Relaxed structures from a DFT study of these cases:
- butanoic acid adsorbed on amorphous Al2O3 with 7.2 OH per nm²
- the reaction nPrCOOH → C4H7O2* + H* (nPrCOOH = butanoic acid) on amorphous Al2O3 with 7.2 OH per nm²
- the reaction nPrCOOH → C4H7O2* + H* (by O-H scission; nPrCOOH = butanoic acid) on amorphous Al2O3 with 7.2 OH per nm²
- the reaction OH* + nPrCOOH → C4H7O2* + H2O (nPrCOOH = butanoic acid) on amorphous Al2O3 with 7.2 OH per nm²

They can include metastable forms and reference structures, such as a clean host or a free molecule. Learned potentials proposed many of the starting structures, and made any amorphous part.

A slab (Al36C4H22O63), relaxed in r2SCAN+rVV10 with the first 52 atoms held:
125
Lattice="10.3634 0 0 -0.0736 10.699 0 0 0 32.5" pbc="T T F"
H 0.559 4.656 6
H 9.607 0.713 6.198
H 5.632 10.403 6.731
O 0.467 5.129 6.828
O 9.748 10.666 6.761
H 9.216 6.821 7.071
O 5.081 10.394 7.52
H 5.85 3.325 7.611
H 1.074 0.032 7.696
O 8.667 6.339 7.703
O 9.895 2.857 7.856
O 7.309 9.059 7.923
O 7.394 1.112 8.008
O 5.21 2.731 8.013
O 2.407 3.369 8.13
Al 9.449 4.684 8.081
Al 1.776 5.05 8.104
O 2.843 6.349 8.106
Al 8.641 10.293 8.097
O 1.708 0.529 8.281
Al 1.059 2.227 8.485
Al 5.694 1.061 8.626
O 7.882 4.029 8.639
O 9.609 8.793 8.656
Al 8.473 2.212 8.85
Al 5.698 9.097 8.78
Al 8.071 7.672 8.858
O 3.776 9.044 9.201
Al 3.864 3.176 9.336
O 0.419 4.942 9.326
O 9.387 0.712 9.424
Al 3.141 7.388 9.432
O 4.031 1.361 9.509
O 6.329 7.542 9.528
Al 2.936 10.63 9.5
O 5.972 10.427 9.972
Al 6.879 4.149 10.114
O 0.801 2.328 10.245
O 5.134 4.168 10.174
Al 10.305 8.272 10.16
O 1.593 7.613 10.329
O 9.011 7.104 10.36
O 7.605 2.534 10.503
O 2.728 4.054 10.619
Al 0.226 0.58 10.739
O 4.096 6.629 10.674
Al 0.954 4.024 10.782
O 1.936 10.629 10.955
O 7.274 5.504 11.122
Al 5.875 6.843 11.183
O 9.971 9.604 11.252
Al 4.009 4.947 11.604
Al 5.881 10.105 11.644
Al 8.89 5.936 11.708
O 10.065 4.548 11.953
Al 8.007 1.798 12.085
Al 2 7.288 12.078
O 9.73 1.31 12.204
O 6.364 8.434 12.207
O 4.38 10.551 12.498
O 6.877 0.538 12.582
O 2.476 5.656 12.56
O 5.236 5.969 12.619
O 0.308 7.465 12.679
Al 2.547 10.397 12.683
O 4.504 3.584 12.784
Al 10.099 9.149 12.905
O 2.768 8.539 13.059
O 7.638 3.047 13.248
O 2.281 1.459 13.297
O 8.66 5.992 13.486
O 0.896 10.248 13.526
Al 0.383 1.234 13.704
Al 3.514 2.547 13.777
Al 6.017 3.342 13.808
Al 9.648 4.427 13.831
Al 7.077 8.449 13.89
Al 5.357 0.218 14.04
O 8.819 8.661 13.976
Al 2.259 5.415 14.289
Al 5.171 6.128 14.325
O 0.14 2.897 14.383
Al 9.935 7.047 14.438
O 5.051 1.901 14.491
O 0.564 5.52 14.573
H 1.614 3.356 14.798
O 2.567 3.714 14.778
O 6.603 9.951 14.785
O 5.984 4.681 14.942
O 3.515 6.55 14.872
O 6.492 7.133 14.88
Al 2.863 8.335 14.925
O 3.875 10 14.912
O 9.429 0.814 14.951
O 1.016 8.046 15.163
O 8.615 4.205 15.351
Al 9.063 2.507 15.561
Al 7.545 5.63 15.559
Al 8.022 10.605 15.653
H 3.902 10.043 15.885
O 8.937 6.817 15.962
H 0.93 8.18 16.116
O 7.567 1.583 16.214
H 8.663 7.651 16.394
O 3.021 8.554 16.702
H 7 1.92 16.912
O 8.393 9.447 16.886
H 4.345 4.455 17.015
H 3.351 7.822 17.222
O 9.752 2.773 17.309
H 0.068 3.458 17.313
O 6.959 5.546 17.295
H 2.877 5.269 17.55
H 8.982 9.686 17.602
H 8.918 3.21 17.751
C 3.774 4.751 17.898
C 6.88 4.665 18.208
O 7.577 3.625 18.287
H 4.895 6.555 18.297
H 3.456 3.841 18.415
C 4.605 5.638 18.819
C 5.872 4.94 19.303
H 4.011 5.937 19.687
H 5.647 3.997 19.805
H 6.392 5.57 20.034

A slab (Al36C4H22O63), relaxed in r2SCAN+rVV10 with the first 52 atoms held:
125
Lattice="10.3634 0 0 -0.0736 10.699 0 0 0 32.5" pbc="T T F"
H 0.559 4.656 6
H 9.607 0.713 6.198
H 5.632 10.403 6.731
O 0.467 5.129 6.828
O 9.748 10.666 6.761
H 9.216 6.821 7.071
O 5.081 10.394 7.52
H 5.85 3.325 7.611
H 1.074 0.032 7.696
O 8.667 6.339 7.703
O 9.895 2.857 7.856
O 7.309 9.059 7.923
O 7.394 1.112 8.008
O 5.21 2.731 8.013
O 2.407 3.369 8.13
Al 9.449 4.684 8.081
Al 1.776 5.05 8.104
O 2.843 6.349 8.106
Al 8.641 10.293 8.097
O 1.708 0.529 8.281
Al 1.059 2.227 8.485
Al 5.694 1.061 8.626
O 7.882 4.029 8.639
O 9.609 8.793 8.656
Al 8.473 2.212 8.85
Al 5.698 9.097 8.78
Al 8.071 7.672 8.858
O 3.776 9.044 9.201
Al 3.864 3.176 9.336
O 0.419 4.942 9.326
O 9.387 0.712 9.424
Al 3.141 7.388 9.432
O 4.031 1.361 9.509
O 6.329 7.542 9.528
Al 2.936 10.63 9.5
O 5.972 10.427 9.972
Al 6.879 4.149 10.114
O 0.801 2.328 10.245
O 5.134 4.168 10.174
Al 10.305 8.272 10.16
O 1.593 7.613 10.329
O 9.011 7.104 10.36
O 7.605 2.534 10.503
O 2.728 4.054 10.619
Al 0.226 0.58 10.739
O 4.096 6.629 10.674
Al 0.954 4.024 10.782
O 1.936 10.629 10.955
O 7.274 5.504 11.122
Al 5.875 6.843 11.183
O 9.971 9.604 11.252
Al 4.009 4.947 11.604
Al 5.899 10.111 11.644
Al 8.882 5.944 11.713
O 10.048 4.544 11.949
Al 8.024 1.81 12.079
Al 1.996 7.27 12.08
O 9.753 1.323 12.226
O 6.376 8.436 12.202
O 4.396 10.537 12.498
O 6.901 0.548 12.575
O 2.476 5.648 12.564
O 5.235 5.969 12.619
O 0.282 7.442 12.665
Al 2.561 10.39 12.682
O 4.514 3.556 12.758
Al 10.097 9.133 12.899
O 2.758 8.531 13.053
O 7.659 3.101 13.191
O 2.31 1.432 13.329
O 8.621 5.974 13.511
O 0.897 10.223 13.526
Al 0.426 1.203 13.713
Al 3.501 2.589 13.833
Al 6.025 3.342 13.758
Al 9.62 4.402 13.8
Al 7.07 8.456 13.887
Al 5.351 0.224 14.04
O 8.815 8.672 13.977
Al 2.267 5.353 14.304
Al 5.156 6.122 14.326
O 0.263 2.914 14.383
Al 9.957 7.029 14.434
O 5.083 1.908 14.5
O 0.549 5.498 14.53
H 1.221 3.266 14.663
O 2.601 3.725 14.797
O 6.613 9.964 14.777
O 6.02 4.681 14.906
O 3.507 6.55 14.872
O 6.487 7.133 14.87
Al 2.864 8.318 14.919
O 3.887 9.982 14.91
O 9.478 0.883 14.987
O 1.013 8.032 15.154
O 8.638 4.152 15.324
Al 7.589 5.622 15.419
Al 8.06 10.607 15.61
Al 9.118 2.514 15.759
O 8.945 6.8 15.944
H 3.911 10.026 15.883
H 0.897 8.232 16.091
O 7.584 1.55 16.253
H 8.67 7.639 16.367
H 6.748 1.842 16.618
O 3.02 8.567 16.696
O 8.462 9.437 16.828
H 4.505 4.424 17.096
O 7.056 5.457 17.224
H 3.217 7.802 17.236
O 9.768 2.779 17.391
H 0.204 3.308 17.446
H 3.03 5.242 17.577
H 9.001 9.713 17.57
H 8.66 3.552 18.004
C 3.946 4.789 17.961
H 5.031 6.648 18.153
C 7.05 4.822 18.286
H 3.661 3.928 18.571
O 7.857 3.869 18.619
C 4.761 5.789 18.774
C 6.037 5.177 19.341
H 4.164 6.172 19.606
H 5.834 4.286 19.938
H 6.541 5.885 20.009

A slab (Al36C4H22O63), relaxed in r2SCAN+rVV10 with the first 52 atoms held:
125
Lattice="10.3634 0 0 -0.0736 10.699 0 0 0 32.5" pbc="T T F"
H 0.559 4.656 6
H 9.607 0.713 6.198
H 5.632 10.403 6.731
O 0.467 5.129 6.828
O 9.748 10.666 6.761
H 9.216 6.821 7.071
O 5.081 10.394 7.52
H 5.85 3.325 7.611
H 1.074 0.032 7.696
O 8.667 6.339 7.703
O 9.895 2.857 7.856
O 7.309 9.059 7.923
O 7.394 1.112 8.008
O 5.21 2.731 8.013
O 2.407 3.369 8.13
Al 9.449 4.684 8.081
Al 1.776 5.05 8.104
O 2.843 6.349 8.106
Al 8.641 10.293 8.097
O 1.708 0.529 8.281
Al 1.059 2.227 8.485
Al 5.694 1.061 8.626
O 7.882 4.029 8.639
O 9.609 8.793 8.656
Al 8.473 2.212 8.85
Al 5.698 9.097 8.78
Al 8.071 7.672 8.858
O 3.776 9.044 9.201
Al 3.864 3.176 9.336
O 0.419 4.942 9.326
O 9.387 0.712 9.424
Al 3.141 7.388 9.432
O 4.031 1.361 9.509
O 6.329 7.542 9.528
Al 2.936 10.63 9.5
O 5.972 10.427 9.972
Al 6.879 4.149 10.114
O 0.801 2.328 10.245
O 5.134 4.168 10.174
Al 10.305 8.272 10.16
O 1.593 7.613 10.329
O 9.011 7.104 10.36
O 7.605 2.534 10.503
O 2.728 4.054 10.619
Al 0.226 0.58 10.739
O 4.096 6.629 10.674
Al 0.954 4.024 10.782
O 1.936 10.629 10.955
O 7.274 5.504 11.122
Al 5.875 6.843 11.183
O 9.971 9.604 11.252
Al 4.009 4.947 11.604
Al 5.911 10.123 11.637
Al 8.888 5.931 11.7
O 10.069 4.565 11.963
Al 8.017 1.813 12.089
Al 1.984 7.279 12.077
O 9.738 1.315 12.211
O 6.369 8.438 12.177
O 4.402 10.546 12.455
O 6.93 0.523 12.578
O 2.458 5.647 12.56
O 5.236 5.967 12.616
O 0.281 7.461 12.698
Al 2.568 10.402 12.729
O 4.465 3.614 12.826
Al 10.086 9.167 12.906
O 2.766 8.509 13.056
O 2.265 1.487 13.25
O 7.589 3.102 13.188
O 8.626 5.955 13.507
O 0.896 10.241 13.537
Al 0.393 1.231 13.726
Al 3.469 2.562 13.81
Al 5.992 3.337 13.804
Al 9.709 4.378 13.833
Al 7.047 8.51 13.851
Al 5.26 0.22 14.041
O 8.796 8.657 13.967
Al 2.249 5.411 14.29
Al 5.126 6.144 14.317
O 0.165 2.89 14.374
O 5.028 1.909 14.488
Al 9.955 7.077 14.465
O 0.553 5.544 14.571
O 2.574 3.738 14.836
O 6.485 7.147 14.79
O 6.507 9.958 14.775
O 3.596 10.165 14.762
H 1.645 3.351 14.937
O 6.026 4.721 14.932
O 3.49 6.549 14.872
Al 2.846 8.383 14.924
O 9.414 0.815 14.954
Al 7.636 5.655 15.082
O 0.996 8.072 15.21
O 8.628 4.192 15.348
H 3.285 0.006 15.511
Al 7.961 10.647 15.615
Al 9.149 2.507 15.672
O 8.843 6.785 15.942
H 0.87 8.312 16.135
O 7.533 1.615 16.156
H 8.528 7.629 16.33
O 2.363 1.04 16.391
H 6.831 1.904 16.739
O 3.166 8.531 16.659
O 8.302 9.442 16.822
H 5.041 0.878 16.872
H 3.232 7.7 17.132
O 9.956 2.604 17.247
H 4.057 3.095 17.424
C 2.394 0.989 17.63
H 10.018 3.503 17.579
H 8.86 9.679 17.564
H 0.637 1.841 17.827
H 5.772 3.152 17.796
C 4.876 1.147 17.919
C 4.829 2.665 18.066
H 3.566 10.099 18.167
C 3.586 0.472 18.382
O 1.409 1.379 18.38
H 5.708 0.725 18.49
H 4.612 2.947 19.099
H 3.424 0.625 19.45

A slab (Al36C4H22O63), relaxed in r2SCAN+rVV10 with the first 52 atoms held:
125
Lattice="10.3634 0 0 -0.0736 10.699 0 0 0 32.5" pbc="T T F"
H 0.559 4.656 6
H 9.607 0.713 6.198
H 5.632 10.403 6.731
O 0.467 5.129 6.828
O 9.748 10.666 6.761
H 9.216 6.821 7.071
O 5.081 10.394 7.52
H 5.85 3.325 7.611
H 1.074 0.032 7.696
O 8.667 6.339 7.703
O 9.895 2.857 7.856
O 7.309 9.059 7.923
O 7.394 1.112 8.008
O 5.21 2.731 8.013
O 2.407 3.369 8.13
Al 9.449 4.684 8.081
Al 1.776 5.05 8.104
O 2.843 6.349 8.106
Al 8.641 10.293 8.097
O 1.708 0.529 8.281
Al 1.059 2.227 8.485
Al 5.694 1.061 8.626
O 7.882 4.029 8.639
O 9.609 8.793 8.656
Al 8.473 2.212 8.85
Al 5.698 9.097 8.78
Al 8.071 7.672 8.858
O 3.776 9.044 9.201
Al 3.864 3.176 9.336
O 0.419 4.942 9.326
O 9.387 0.712 9.424
Al 3.141 7.388 9.432
O 4.031 1.361 9.509
O 6.329 7.542 9.528
Al 2.936 10.63 9.5
O 5.972 10.427 9.972
Al 6.879 4.149 10.114
O 0.801 2.328 10.245
O 5.134 4.168 10.174
Al 10.305 8.272 10.16
O 1.593 7.613 10.329
O 9.011 7.104 10.36
O 7.605 2.534 10.503
O 2.728 4.054 10.619
Al 0.226 0.58 10.739
O 4.096 6.629 10.674
Al 0.954 4.024 10.782
O 1.936 10.629 10.955
O 7.274 5.504 11.122
Al 5.875 6.843 11.183
O 9.971 9.604 11.252
Al 4.009 4.947 11.604
Al 5.883 10.115 11.639
Al 8.888 5.934 11.706
O 10.062 4.555 11.957
Al 8.007 1.818 12.09
Al 1.995 7.271 12.086
O 9.735 1.322 12.215
O 6.374 8.449 12.194
O 4.38 10.532 12.493
O 6.872 0.558 12.572
O 2.474 5.648 12.564
O 5.238 5.967 12.615
O 0.291 7.438 12.692
Al 2.546 10.401 12.689
O 4.505 3.574 12.777
Al 10.093 9.129 12.895
O 2.752 8.534 13.067
O 7.617 3.116 13.184
O 2.3 1.43 13.32
O 8.625 5.938 13.512
O 0.877 10.226 13.536
Al 0.386 1.203 13.718
Al 3.484 2.589 13.832
Al 6.005 3.338 13.789
Al 9.691 4.388 13.819
Al 7.068 8.516 13.88
Al 5.344 0.249 14.018
O 8.82 8.627 13.96
O 0.296 2.92 14.333
Al 2.273 5.346 14.306
Al 5.141 6.136 14.317
O 5.059 1.914 14.5
Al 9.994 7.077 14.505
O 0.561 5.533 14.556
H 1.242 3.245 14.662
O 2.612 3.731 14.804
O 6.49 7.149 14.8
O 6.592 10.003 14.775
O 9.397 0.915 14.949
O 6.055 4.719 14.921
O 3.501 6.548 14.861
Al 2.873 8.321 14.923
O 3.842 10.012 14.912
Al 7.654 5.645 15.091
O 8.66 4.149 15.338
O 1.039 8.071 15.253
Al 8.016 10.649 15.672
Al 9.158 2.518 15.856
O 8.852 6.766 15.945
H 3.931 10.148 15.865
H 0.853 8.46 16.138
H 8.531 7.619 16.326
O 7.601 1.577 16.367
O 3.281 8.411 16.7
O 8.345 9.373 16.777
H 7.004 1.786 17.085
H 3.338 7.552 17.122
O 10.15 2.559 17.266
H 9.183 9.43 17.273
H 0.206 3.394 17.475
O 0.51 9.389 17.655
H 2.815 9.355 17.708
O 2.496 10.048 18.419
C 1.188 10.074 18.428
H 8.98 0.171 18.844
H 0.79 1.315 18.971
C 0.675 0.325 19.427
C 9.572 0.092 19.759
H 9.522 8.62 19.803
H 1.305 0.305 20.32
H 9.242 0.912 20.403
C 9.232 9.456 20.442
H 8.174 9.339 20.679
H 9.794 9.376 21.376

A slab (Al36C4H22O63), relaxed in r2SCAN+rVV10 with the first 52 atoms held:
125
Lattice="10.3634 0 0 -0.0736 10.699 0 0 0 32.5" pbc="T T F"
H 0.559 4.656 6
H 9.607 0.713 6.198
H 5.632 10.403 6.731
O 0.467 5.129 6.828
O 9.748 10.666 6.761
H 9.216 6.821 7.071
O 5.081 10.394 7.52
H 5.85 3.325 7.611
H 1.074 0.032 7.696
O 8.667 6.339 7.703
O 9.895 2.857 7.856
O 7.309 9.059 7.923
O 7.394 1.112 8.008
O 5.21 2.731 8.013
O 2.407 3.369 8.13
Al 9.449 4.684 8.081
Al 1.776 5.05 8.104
O 2.843 6.349 8.106
Al 8.641 10.293 8.097
O 1.708 0.529 8.281
Al 1.059 2.227 8.485
Al 5.694 1.061 8.626
O 7.882 4.029 8.639
O 9.609 8.793 8.656
Al 8.473 2.212 8.85
Al 5.698 9.097 8.78
Al 8.071 7.672 8.858
O 3.776 9.044 9.201
Al 3.864 3.176 9.336
O 0.419 4.942 9.326
O 9.387 0.712 9.424
Al 3.141 7.388 9.432
O 4.031 1.361 9.509
O 6.329 7.542 9.528
Al 2.936 10.63 9.5
O 5.972 10.427 9.972
Al 6.879 4.149 10.114
O 0.801 2.328 10.245
O 5.134 4.168 10.174
Al 10.305 8.272 10.16
O 1.593 7.613 10.329
O 9.011 7.104 10.36
O 7.605 2.534 10.503
O 2.728 4.054 10.619
Al 0.226 0.58 10.739
O 4.096 6.629 10.674
Al 0.954 4.024 10.782
O 1.936 10.629 10.955
O 7.274 5.504 11.122
Al 5.875 6.843 11.183
O 9.971 9.604 11.252
Al 4.009 4.947 11.604
Al 5.888 10.108 11.643
Al 8.889 5.934 11.709
O 10.063 4.55 11.949
Al 8.012 1.805 12.084
Al 2.002 7.286 12.078
O 9.73 1.299 12.217
O 6.369 8.436 12.202
O 4.385 10.554 12.495
O 6.88 0.546 12.583
O 2.48 5.656 12.564
O 5.238 5.968 12.619
O 0.308 7.468 12.679
Al 2.553 10.396 12.683
O 4.504 3.582 12.785
Al 10.103 9.152 12.903
O 2.774 8.537 13.056
O 7.644 3.067 13.232
O 2.292 1.457 13.308
O 8.657 5.992 13.49
O 0.904 10.244 13.524
Al 0.399 1.233 13.715
Al 3.519 2.55 13.788
Al 6.025 3.35 13.796
Al 9.646 4.421 13.832
Al 7.08 8.447 13.883
Al 5.364 0.223 14.033
O 8.821 8.679 13.977
Al 2.26 5.415 14.295
Al 5.175 6.127 14.327
O 0.136 2.897 14.365
Al 9.947 7.045 14.433
O 5.064 1.905 14.497
O 0.564 5.518 14.56
H 1.633 3.364 14.844
O 2.58 3.718 14.792
O 6.605 9.948 14.776
O 5.994 4.681 14.939
O 3.52 6.55 14.874
O 6.496 7.135 14.874
Al 2.871 8.334 14.92
O 3.877 10.005 14.905
O 9.498 0.805 15.026
O 1.029 8.038 15.165
O 8.622 4.2 15.368
Al 7.56 5.635 15.546
Al 9.103 2.517 15.59
Al 8.038 10.595 15.625
H 3.901 10.044 15.878
O 8.946 6.83 15.951
H 0.964 8.113 16.126
O 7.563 1.578 16.153
H 8.652 7.662 16.371
H 6.805 1.912 16.635
O 3.029 8.556 16.699
O 8.361 9.451 16.889
H 4.495 4.533 17.164
H 3.393 7.832 17.209
O 9.778 2.814 17.305
O 6.964 5.589 17.274
H 9.056 9.613 17.526
H 9.016 3.392 17.766
H 3.001 5.261 17.752
H 9.964 2.076 17.892
C 3.944 4.807 18.067
C 7.05 4.837 18.293
H 4.989 6.671 18.392
O 7.871 3.906 18.46
H 3.701 3.888 18.608
C 4.759 5.753 18.942
C 6.07 5.131 19.41
H 4.175 6.044 19.82
H 5.904 4.205 19.965
H 6.592 5.811 20.094

A slab (Al36C4H22O63), relaxed in r2SCAN+rVV10 with the first 52 atoms held:
125
Lattice="10.3634 0 0 -0.0736 10.699 0 0 0 32.5" pbc="T T F"
H 0.559 4.656 6
H 9.607 0.713 6.198
H 5.632 10.403 6.731
O 0.467 5.129 6.828
O 9.748 10.666 6.761
H 9.216 6.821 7.071
O 5.081 10.394 7.52
H 5.85 3.325 7.611
H 1.074 0.032 7.696
O 8.667 6.339 7.703
O 9.895 2.857 7.856
O 7.309 9.059 7.923
O 7.394 1.112 8.008
O 5.21 2.731 8.013
O 2.407 3.369 8.13
Al 9.449 4.684 8.081
Al 1.776 5.05 8.104
O 2.843 6.349 8.106
Al 8.641 10.293 8.097
O 1.708 0.529 8.281
Al 1.059 2.227 8.485
Al 5.694 1.061 8.626
O 7.882 4.029 8.639
O 9.609 8.793 8.656
Al 8.473 2.212 8.85
Al 5.698 9.097 8.78
Al 8.071 7.672 8.858
O 3.776 9.044 9.201
Al 3.864 3.176 9.336
O 0.419 4.942 9.326
O 9.387 0.712 9.424
Al 3.141 7.388 9.432
O 4.031 1.361 9.509
O 6.329 7.542 9.528
Al 2.936 10.63 9.5
O 5.972 10.427 9.972
Al 6.879 4.149 10.114
O 0.801 2.328 10.245
O 5.134 4.168 10.174
Al 10.305 8.272 10.16
O 1.593 7.613 10.329
O 9.011 7.104 10.36
O 7.605 2.534 10.503
O 2.728 4.054 10.619
Al 0.226 0.58 10.739
O 4.096 6.629 10.674
Al 0.954 4.024 10.782
O 1.936 10.629 10.955
O 7.274 5.504 11.122
Al 5.875 6.843 11.183
O 9.971 9.604 11.252
Al 4.009 4.947 11.604
Al 5.897 10.111 11.643
Al 8.882 5.943 11.714
O 10.049 4.545 11.948
Al 8.023 1.809 12.08
Al 1.999 7.27 12.08
O 9.751 1.319 12.23
O 6.375 8.438 12.205
O 4.395 10.541 12.497
O 6.899 0.546 12.577
O 2.479 5.648 12.566
O 5.237 5.969 12.618
O 0.286 7.443 12.664
Al 2.561 10.392 12.682
O 4.512 3.555 12.757
Al 10.099 9.134 12.897
O 2.76 8.533 13.051
O 7.654 3.103 13.186
O 2.316 1.428 13.335
O 8.623 5.971 13.512
O 0.896 10.223 13.528
Al 0.425 1.203 13.72
Al 3.505 2.589 13.838
Al 6.024 3.35 13.752
Al 9.633 4.401 13.8
Al 7.074 8.465 13.89
Al 5.356 0.228 14.035
O 8.819 8.662 13.972
Al 2.273 5.353 14.308
Al 5.159 6.125 14.326
O 0.274 2.915 14.374
Al 9.963 7.03 14.429
O 5.092 1.911 14.502
O 0.555 5.501 14.528
H 1.229 3.267 14.657
O 2.608 3.726 14.801
O 6.62 9.975 14.784
O 6.025 4.687 14.901
O 3.512 6.552 14.871
O 6.489 7.14 14.872
Al 2.87 8.319 14.915
O 3.899 9.98 14.91
O 9.486 0.89 15.009
O 1.021 8.032 15.156
O 8.65 4.152 15.317
Al 7.587 5.612 15.403
Al 8.048 10.638 15.63
Al 9.129 2.525 15.785
O 8.948 6.808 15.943
H 3.93 10.01 15.883
H 0.929 8.179 16.106
O 7.581 1.579 16.277
H 8.663 7.663 16.328
H 6.704 1.914 16.472
O 3.033 8.547 16.696
O 8.441 9.455 16.844
O 7.142 5.399 17.234
H 3.302 7.776 17.195
O 9.835 2.781 17.385
H 0.401 3.014 17.447
H 9.06 9.72 17.527
H 6.25 7.772 17.925
H 9.08 3.971 18.016
C 7.795 5.513 18.286
H 4.87 5.778 18.5
O 8.75 4.727 18.654
C 6.231 7.41 18.957
H 4.08 7.231 19.13
C 4.967 6.599 19.212
C 7.51 6.634 19.242
H 8.385 7.292 19.163
H 6.233 8.299 19.593
H 4.966 6.175 20.22
H 7.535 6.234 20.259

A slab (Al36C4H22O63), relaxed in r2SCAN+rVV10 with the first 52 atoms held:
125
Lattice="10.3634 0 0 -0.0736 10.699 0 0 0 32.5" pbc="T T F"
H 0.559 4.656 6
H 9.607 0.713 6.198
H 5.632 10.403 6.731
O 0.467 5.129 6.828
O 9.748 10.666 6.761
H 9.216 6.821 7.071
O 5.081 10.394 7.52
H 5.85 3.325 7.611
H 1.074 0.032 7.696
O 8.667 6.339 7.703
O 9.895 2.857 7.856
O 7.309 9.059 7.923
O 7.394 1.112 8.008
O 5.21 2.731 8.013
O 2.407 3.369 8.13
Al 9.449 4.684 8.081
Al 1.776 5.05 8.104
O 2.843 6.349 8.106
Al 8.641 10.293 8.097
O 1.708 0.529 8.281
Al 1.059 2.227 8.485
Al 5.694 1.061 8.626
O 7.882 4.029 8.639
O 9.609 8.793 8.656
Al 8.473 2.212 8.85
Al 5.698 9.097 8.78
Al 8.071 7.672 8.858
O 3.776 9.044 9.201
Al 3.864 3.176 9.336
O 0.419 4.942 9.326
O 9.387 0.712 9.424
Al 3.141 7.388 9.432
O 4.031 1.361 9.509
O 6.329 7.542 9.528
Al 2.936 10.63 9.5
O 5.972 10.427 9.972
Al 6.879 4.149 10.114
O 0.801 2.328 10.245
O 5.134 4.168 10.174
Al 10.305 8.272 10.16
O 1.593 7.613 10.329
O 9.011 7.104 10.36
O 7.605 2.534 10.503
O 2.728 4.054 10.619
Al 0.226 0.58 10.739
O 4.096 6.629 10.674
Al 0.954 4.024 10.782
O 1.936 10.629 10.955
O 7.274 5.504 11.122
Al 5.875 6.843 11.183
O 9.971 9.604 11.252
Al 4.009 4.947 11.604
Al 5.895 10.14 11.649
Al 8.892 5.947 11.717
O 10.033 4.527 11.922
Al 8.037 1.838 12.1
Al 1.986 7.258 12.069
O 9.734 1.298 12.205
O 6.364 8.461 12.209
O 4.385 10.551 12.502
O 6.859 0.62 12.576
O 2.456 5.627 12.564
O 5.224 5.979 12.615
O 0.265 7.397 12.636
Al 2.555 10.382 12.68
O 4.517 3.585 12.796
Al 10.1 9.106 12.902
O 2.754 8.51 13.046
O 2.294 1.44 13.332
O 7.74 3.137 13.29
O 8.602 5.898 13.511
O 0.91 10.208 13.495
Al 0.387 1.187 13.711
Al 3.527 2.541 13.795
Al 6.049 3.341 13.803
Al 9.554 4.302 13.75
Al 7.057 8.476 13.898
O 8.806 8.584 13.944
Al 5.349 0.224 14.052
O 0.059 2.844 14.338
Al 2.201 5.382 14.292
Al 5.127 6.135 14.316
Al 9.888 6.973 14.41
O 5.085 1.912 14.493
O 0.495 5.436 14.543
O 2.606 3.712 14.82
O 6.627 9.997 14.774
O 6.024 4.706 14.898
O 3.465 6.525 14.869
O 6.426 7.172 14.88
Al 2.823 8.318 14.912
O 3.878 9.983 14.897
O 9.512 0.677 14.986
H 1.716 3.33 15.029
O 0.961 7.986 15.112
O 8.691 4.215 15.579
Al 7.437 5.702 15.589
Al 8.033 10.615 15.709
Al 9.33 2.343 15.763
H 3.864 10.056 15.868
O 8.896 6.784 15.954
H 0.786 8.332 15.997
H 9.365 4.568 16.191
O 7.729 1.593 16.313
H 8.682 7.638 16.395
O 2.963 8.614 16.659
H 7.122 2.147 16.857
O 8.423 9.368 16.86
O 0.042 2.689 17.069
O 6.854 5.602 17.286
H 2.894 7.889 17.279
O 6.448 3.438 17.734
H 8.044 9.375 17.74
H 4.235 6.335 17.771
H 10.278 2.372 17.96
C 6.291 4.64 17.953
H 6.257 7.703 18.331
C 4.61 6.381 18.8
H 4.774 8.543 18.796
C 5.398 7.672 19.001
C 5.395 5.096 19.085
H 4.729 4.265 19.316
H 3.732 6.392 19.454
H 6.034 5.239 19.965
H 5.759 7.745 20.03
